Relaxed surfaces of TaNb4Mn4P4 (I4/m)

Miller indices refer to the conventional cell with roughly a = 10.2 Å, c = 3.5 Å. A slab's termination, or an adsorbate's site, needn't be the most stable one. Unless it was free, the lattice is the bulk crystal's, which may come from another functional.

A (121) slab (32 Mn, 32 Nb, 32 P and 8 Ta atoms, net moment 0.4 μB), relaxed in r2SCAN:
104
Lattice="8.8711 0 0 -1.9888 14.5408 0 0 0 26.6438" pbc="T T F"
Mn 4.866 4.61 7.393
Mn 5.18 1.918 7.852
P 2.807 5.803 7.923
P 1.846 13.031 7.998
Mn 2.911 3.319 8.242
Mn 1.996 10.662 8.253
P 6.83 5.025 8.648
P 5.834 12.259 8.72
Nb 0.467 4.848 8.757
Nb -0.524 12.132 8.771
Nb 2.876 0.531 9.143
P 0.993 2.329 9.242
Nb 1.843 7.773 9.182
P 0.016 9.619 9.232
Ta 8.754 0.046 9.279
Ta 7.783 7.327 9.317
Nb 4.959 6.72 9.424
Nb 3.953 14.001 9.41
Mn 4.004 11.231 9.735
Mn 5.045 3.906 9.85
Nb 7.423 2.558 9.893
Nb 6.435 9.843 9.9
Mn 2.829 5.135 10.206
P 3.992 8.943 10.182
P 4.996 1.645 10.329
Mn 1.794 12.428 10.262
Mn 2.957 2.661 10.848
P 0.795 6.22 10.781
P -0.207 13.498 10.784
Mn 1.97 9.932 10.85
Mn 0.793 3.876 11.183
Mn -0.194 11.139 11.189
Nb 7.212 5.315 11.28
Nb 6.224 12.587 11.314
P 4.663 5.469 11.586
P 3.666 12.736 11.583
Nb 0.818 1.067 11.784
Nb -0.189 8.338 11.798
Ta 6.767 0.557 11.922
Ta 5.757 7.842 11.914
Nb 3.865 0.08 12.098
Nb 2.88 7.374 12.08
P 7.894 2.899 12.316
P 6.897 10.169 12.325
Nb 5.325 3.07 12.561
Nb 4.333 10.33 12.575
Mn 2.884 4.53 12.653
Mn 1.901 11.792 12.675
Mn 0.694 5.729 12.975
Mn -0.302 12.988 12.983
P 2.902 2.243 13.144
P 1.918 9.52 13.146
P 7.543 6.72 13.498
P 6.559 13.996 13.5
Mn 0.892 3.251 13.661
Mn -0.104 10.51 13.669
Mn 7.56 4.448 13.968
Mn 6.578 11.709 13.991
Nb 5.128 5.91 14.069
Nb 4.136 13.169 14.082
P 2.564 6.07 14.319
P 1.567 13.34 14.328
Nb 7.585 1.618 14.546
Nb 6.581 8.865 14.563
Ta 4.683 1.141 14.722
Ta 3.704 8.398 14.73
Nb 0.78 7.901 14.846
Nb 1.761 0.632 14.86
P 5.795 3.504 15.061
P 4.799 10.77 15.057
Nb 3.237 3.653 15.33
Nb 2.25 10.924 15.364
Mn 0.785 5.101 15.455
Mn -0.203 12.363 15.46
Mn 7.492 6.308 15.794
Mn 6.504 13.578 15.796
P 0.797 2.741 15.86
P -0.205 10.019 15.863
P 6.454 0.054 16.315
Mn 7.667 3.812 16.382
Mn 6.632 11.104 16.438
P 5.469 7.296 16.462
Nb 3.027 6.396 16.743
Mn 4.416 12.334 16.794
Nb 2.038 13.681 16.751
Mn 5.457 5.009 16.909
Nb 5.509 2.239 17.234
Nb 4.502 9.52 17.22
Ta 1.679 8.913 17.326
Ta 2.696 1.652 17.365
P 0.575 6.62 17.412
P -0.403 13.911 17.402
Nb 8.574 1.168 17.501
Nb 7.618 8.466 17.462
P 3.627 3.98 17.924
Nb 1.114 4.107 17.872
Nb 0.123 11.392 17.887
P 2.631 11.215 17.996
Mn 7.465 5.577 18.391
Mn 6.551 12.92 18.402
P 7.615 3.209 18.646
P 6.654 10.436 18.72
Mn 4.281 14.321 18.792
Mn 4.595 11.629 19.251

A (121) slab (32 Mn, 32 Nb, 32 P and 8 Ta atoms), relaxed in r2SCAN:
104
Lattice="8.8711 0 0 -1.9888 14.5408 0 0 0 26.6438" pbc="T T F"
Mn 4.831 4.989 7.424
Mn 3.836 12.259 7.424
P 2.715 5.817 7.893
P 1.721 13.087 7.893
Mn 3.023 3.32 8.3
Mn 2.029 10.59 8.3
P 6.843 4.96 8.681
P 5.848 12.23 8.681
Nb 0.467 4.819 8.762
Nb -0.527 12.09 8.762
Nb 2.804 0.505 9.204
P 1.007 2.333 9.238
Nb 1.81 7.775 9.204
P 0.012 9.604 9.238
Ta 8.764 0.035 9.301
Ta 7.769 7.306 9.301
Nb 4.971 6.763 9.46
Nb 3.977 14.033 9.46
Mn 5.04 3.944 9.826
Mn 4.045 11.214 9.826
Nb 7.435 2.547 9.913
Nb 6.441 9.817 9.913
P 4.98 1.677 10.19
Mn 2.829 5.148 10.201
P 3.986 8.948 10.19
Mn 1.835 12.419 10.201
P 0.791 6.206 10.781
P -0.203 13.477 10.781
Mn 2.96 2.646 10.858
Mn 1.966 9.916 10.858
Mn 0.804 3.863 11.185
Mn -0.19 11.133 11.185
Nb 7.222 5.321 11.304
Nb 6.228 12.592 11.304
P 4.664 5.476 11.599
P 3.67 12.747 11.599
Nb 0.806 1.061 11.8
Nb -0.189 8.332 11.8
Ta 6.753 0.574 11.936
Ta 5.758 7.845 11.936
Nb 3.873 0.096 12.09
Nb 2.879 7.367 12.09
P 7.893 2.907 12.327
P 6.899 10.178 12.327
Nb 5.321 3.071 12.554
Mn 2.887 4.522 12.648
Nb 4.327 10.341 12.554
Mn 1.893 11.793 12.648
Mn 0.696 5.723 12.977
Mn -0.298 12.993 12.977
P 2.908 2.247 13.138
P 1.913 9.517 13.138
P 7.548 6.722 13.505
P 6.553 13.992 13.505
Mn 0.888 3.246 13.667
Mn -0.106 10.516 13.667
Mn 7.569 4.447 13.996
Mn 6.574 11.717 13.996
Nb 5.135 5.898 14.09
Nb 4.14 13.168 14.09
P 2.562 6.062 14.317
P 1.568 13.332 14.317
Nb 7.577 1.602 14.554
Nb 6.582 8.873 14.554
Ta 4.697 1.124 14.708
Ta 3.703 8.395 14.708
Nb 1.773 0.637 14.844
Nb 0.779 7.908 14.844
P 5.791 3.493 15.045
P 4.797 10.763 15.045
Nb 3.233 3.648 15.34
Nb 2.239 10.918 15.34
Mn 0.781 5.106 15.459
Mn -0.214 12.377 15.459
Mn 7.495 6.323 15.786
Mn 6.501 13.594 15.786
P 0.793 2.763 15.862
P -0.201 10.033 15.862
Mn 7.626 3.821 16.443
Mn 6.632 11.091 16.443
P 6.47 0.021 16.454
P 5.475 7.292 16.454
Nb 3.02 6.422 16.731
Nb 2.026 13.693 16.731
Mn 5.416 5.025 16.817
Mn 4.422 12.296 16.817
Nb 5.485 2.206 17.184
Nb 4.49 9.477 17.184
Ta 2.686 1.663 17.343
Ta 1.692 8.934 17.343
Nb 8.646 1.193 17.439
P 0.578 6.636 17.406
Nb 7.651 8.464 17.439
P -0.416 13.906 17.406
Nb 1.117 4.15 17.882
Nb 0.123 11.42 17.882
P 3.613 4.009 17.962
P 2.619 11.28 17.962
Mn 7.432 5.649 18.344
Mn 6.438 12.92 18.344
P 7.74 3.152 18.751
P 6.746 10.423 18.751
Mn 5.625 3.98 19.22
Mn 4.631 11.25 19.22

A (110) slab (8 Mn, 8 Nb, 8 P and 2 Ta atoms, net moment 1.4 μB), relaxed in r2SCAN with the first 10 atoms held:
26
Lattice="3.5219 0 0 1.761 7.1265 0 0 0 28.115" pbc="T T F"
P 3.522 1.385 11.995
Mn 3.522 3.717 12.066
Nb 3.522 6.642 12.135
Mn 1.761 2.29 13.166
Mn 1.761 4.904 13.542
Nb 3.522 0.553 14.573
Mn 3.522 3.477 14.642
P 3.522 5.809 14.713
P 1.761 2.281 15.517
Nb 1.761 4.89 16.415
Mn 1.761 3.429 7.51
P 1.761 5.729 7.514
Nb 1.761 0.452 7.746
P 3.522 2.217 8.344
Nb 3.522 4.796 9.29
Ta 1.761 7.113 9.795
Nb 1.761 2.321 10.309
P 1.761 4.902 11.178
Ta 1.761 0.086 16.912
Nb 3.522 2.418 17.408
P 3.522 4.974 18.301
Nb 1.761 6.737 19.082
P 1.761 1.495 19.166
Mn 1.761 3.847 19.318
Mn 3.522 2.299 20.605
Mn 3.522 5.086 20.866

A (100) slab (24 Mn, 24 Nb, 24 P and 6 Ta atoms), relaxed in r2SCAN:
78
Lattice="3.5219 0 0 0 20.0569 0 0 0 30.0923" pbc="T T F"
P 0 0.619 7.46
P 0 10.648 7.46
Nb 1.761 8.938 8.186
Nb 1.761 18.966 8.186
Mn 0 4.119 8.666
Mn 0 14.148 8.666
Nb 1.761 1.917 8.839
Nb 1.761 11.946 8.839
Mn 1.761 6.078 9.093
Mn 1.761 16.107 9.093
P 0 7.554 9.368
P 0 17.582 9.368
Ta 0 0.033 10.033
Ta 0 10.062 10.033
P 0 2.575 10.637
P 0 12.603 10.637
Mn 1.761 4.044 10.721
Mn 1.761 14.072 10.721
Mn 0 5.823 10.976
Mn 0 15.852 10.976
Nb 1.761 8.028 11.322
Nb 1.761 18.057 11.322
Nb 1.761 1.29 12.041
Nb 1.761 11.318 12.041
P 1.761 5.6 12.471
P 0 9.436 12.54
P 1.761 15.628 12.471
P 0 19.465 12.54
Nb 0 3.761 13.046
Nb 0 13.79 13.046
Nb 0 7.008 13.733
Nb 0 17.036 13.733
Mn 1.761 9.241 14
Mn 1.761 19.269 14
Mn 0 0.998 14.249
Mn 0 11.026 14.249
P 1.761 2.476 14.466
P 1.761 12.504 14.466
Ta 1.761 5.016 15.046
Ta 1.761 15.045 15.046
P 1.761 7.557 15.626
P 1.761 17.585 15.626
Mn 0 9.035 15.843
Mn 0 19.063 15.843
Mn 1.761 0.792 16.092
Mn 1.761 10.82 16.092
Nb 0 3.025 16.36
Nb 0 13.053 16.36
Nb 0 6.271 17.047
Nb 0 16.3 17.047
P 0 0.596 17.552
P 1.761 4.433 17.621
P 0 10.625 17.552
P 1.761 14.461 17.621
Nb 1.761 8.743 18.051
Nb 1.761 18.771 18.051
Nb 1.761 2.004 18.771
Nb 1.761 12.033 18.771
Mn 0 4.209 19.117
Mn 0 14.238 19.117
Mn 1.761 5.989 19.371
Mn 1.761 16.017 19.371
P 0 7.458 19.456
P 0 17.486 19.456
Ta 0 9.999 20.059
Ta 0 20.028 20.059
P 0 2.479 20.724
P 0 12.507 20.724
Mn 1.761 3.954 20.999
Mn 1.761 13.983 20.999
Nb 1.761 8.115 21.254
Nb 1.761 18.144 21.254
Mn 0 5.913 21.426
Mn 0 15.942 21.426
Nb 1.761 1.095 21.907
Nb 1.761 11.123 21.907
P 0 9.413 22.632
P 0 19.442 22.632

A (211) slab (32 Mn, 32 Nb, 32 P and 8 Ta atoms), relaxed in r2SCAN with the first 40 atoms held:
104
Lattice="8.8711 0 0 2.206 14.5094 0 0 0 25.5971" pbc="T T F"
Mn 4.986 3.859 10.991
Mn 6.089 11.113 10.991
P 4.978 6.167 11.431
P 6.081 13.422 11.431
P 3.21 2.542 11.629
Nb 2.541 5.168 11.631
P 4.313 9.797 11.629
Nb 3.644 12.423 11.631
Nb 0.659 2.623 11.951
P 8.861 5.248 11.953
Nb 1.762 9.877 11.951
P 9.964 12.503 11.953
P 7.093 1.623 12.151
P 8.196 8.878 12.151
Mn 7.086 3.932 12.591
Mn 8.189 11.187 12.591
Mn 5.083 2.349 13.006
Mn 6.186 9.604 13.006
Nb 7.074 6.755 13.127
Nb 8.177 14.01 13.127
Ta 0 0 13.18
Nb 2.9 0.499 13.233
Ta 1.103 7.255 13.18
Nb 4.003 7.754 13.233
Mn 4.891 4.906 13.354
Mn 5.994 12.16 13.354
Mn 2.888 3.323 13.769
Mn 3.991 10.577 13.769
P 2.881 5.631 14.209
P 3.984 12.886 14.209
P 1.113 2.006 14.407
Nb 9.315 4.632 14.409
P 2.216 9.261 14.407
Nb 10.418 11.887 14.409
Nb 7.433 2.087 14.729
P 6.764 4.712 14.731
Nb 8.536 9.341 14.729
P 7.867 11.967 14.731
P 4.996 1.087 14.929
P 6.099 8.342 14.929
Mn 0.577 3.324 7.167
Mn 1.68 10.579 7.167
Mn 9.056 6.034 7.648
Mn 10.159 13.289 7.648
Nb 1.248 0.6 7.812
Ta 3.93 1.102 7.845
Nb 2.351 7.855 7.812
Ta 5.033 8.357 7.845
Nb 7.143 1.583 7.981
Mn 7.127 4.391 8.031
Nb 8.246 8.838 7.981
Mn 8.23 11.646 8.031
P 6.887 6.744 8.396
P 7.99 13.999 8.396
P 5.172 3.17 8.583
P 6.275 10.425 8.583
P 2.095 5.69 9.019
Nb 4.596 5.73 8.983
P 3.198 12.945 9.019
Nb 5.699 12.985 8.983
Nb 2.742 3.148 9.296
Nb 3.845 10.403 9.296
P 9.191 2.202 9.413
P 10.294 9.457 9.413
Mn 9.198 4.462 9.763
Mn 10.301 11.717 9.763
Mn 7.129 2.872 10.21
Mn 8.232 10.127 10.21
Nb 8.058 0.01 10.352
Ta 2.054 0.511 10.443
Nb 4.998 1.039 10.425
Nb 9.161 7.265 10.352
Ta 3.157 7.765 10.443
Nb 6.101 8.294 10.425
Mn 6.995 5.454 10.502
Mn 8.098 12.708 10.502
Mn 4.957 3.379 15.366
Mn 6.06 10.634 15.366
Mn 2.962 1.82 15.775
Mn 4.065 9.075 15.775
Nb 5.012 6.208 15.943
Nb 6.115 13.463 15.943
Ta 7.911 6.721 15.958
Nb 1.895 7.246 16.009
Ta 9.014 13.976 15.958
Nb 2.998 14.5 16.009
Mn 2.798 4.43 16.212
Mn 3.901 11.685 16.212
Mn 0.791 2.762 16.683
Mn 1.894 10.017 16.683
Nb 7.222 4.027 16.999
P 9.575 5.102 17.045
Nb 8.325 11.281 16.999
P 10.678 12.357 17.045
Nb 5.277 1.546 17.31
P 7.806 1.463 17.255
P 8.909 8.717 17.255
Nb 6.38 8.801 17.31
P 4.782 4.138 17.603
P 5.885 11.393 17.603
P 2.88 0.485 17.679
P 3.983 7.74 17.679
Mn 2.911 2.759 18.224
Mn 4.014 10.014 18.224

A (310) slab (16 Mn, 16 Nb, 16 P and 4 Ta atoms, net moment 6.4 μB), relaxed in r2SCAN with the first 20 atoms held:
52
Lattice="3.5219 0 0 1.761 15.8697 0 0 0 27.9487" pbc="T T F"
Mn 1.761 10.71 11.589
Nb 3.522 4.049 11.842
P 3.522 1.367 12.231
Nb 3.522 15.304 12.155
Mn 3.522 12.327 12.385
P 1.761 8.596 12.616
P 1.761 13.639 13.074
Mn 3.522 9.908 13.305
P 1.761 4.998 13.459
Nb 3.522 6.931 13.534
Nb 1.761 2.316 13.848
Mn 1.761 11.525 14.101
Ta 0 0 14.444
Mn 3.522 4.345 14.788
Nb 3.522 13.553 15.041
Nb 1.761 8.939 15.354
P 3.522 10.872 15.429
Mn 1.761 5.962 15.584
P 3.522 2.231 15.815
P 3.522 7.273 16.272
Nb 1.761 14.702 7.642
Mn 1.761 1.023 8.059
Ta 3.522 12.645 8.077
Nb 1.761 10.467 8.784
P 1.761 7.867 8.928
Mn 3.522 2.844 9.146
Nb 3.522 5.956 9.176
P 3.522 14.865 9.468
P 1.761 4.219 9.806
Mn 3.522 0.395 10.047
P 3.522 11.341 10.268
Nb 1.761 13.259 10.408
Nb 3.522 8.698 10.682
Mn 1.761 2.044 10.843
Ta 1.761 6.407 11.236
Mn 1.761 3.553 16.478
Nb 1.761 0.563 16.745
P 1.761 14.507 16.704
Nb 1.761 11.839 17.028
Mn 3.522 5.133 17.248
Ta 3.522 9.49 17.624
Mn 3.522 13.863 18.062
Nb 1.761 7.183 18.19
Nb 3.522 2.647 18.421
P 1.761 4.595 18.664
Mn 1.761 15.512 18.885
P 3.522 11.692 19.029
P 1.761 1.079 19.36
Nb 1.761 9.938 19.706
P 3.522 8.095 19.85
Mn 1.761 12.993 19.86
Mn 3.522 14.916 20.655
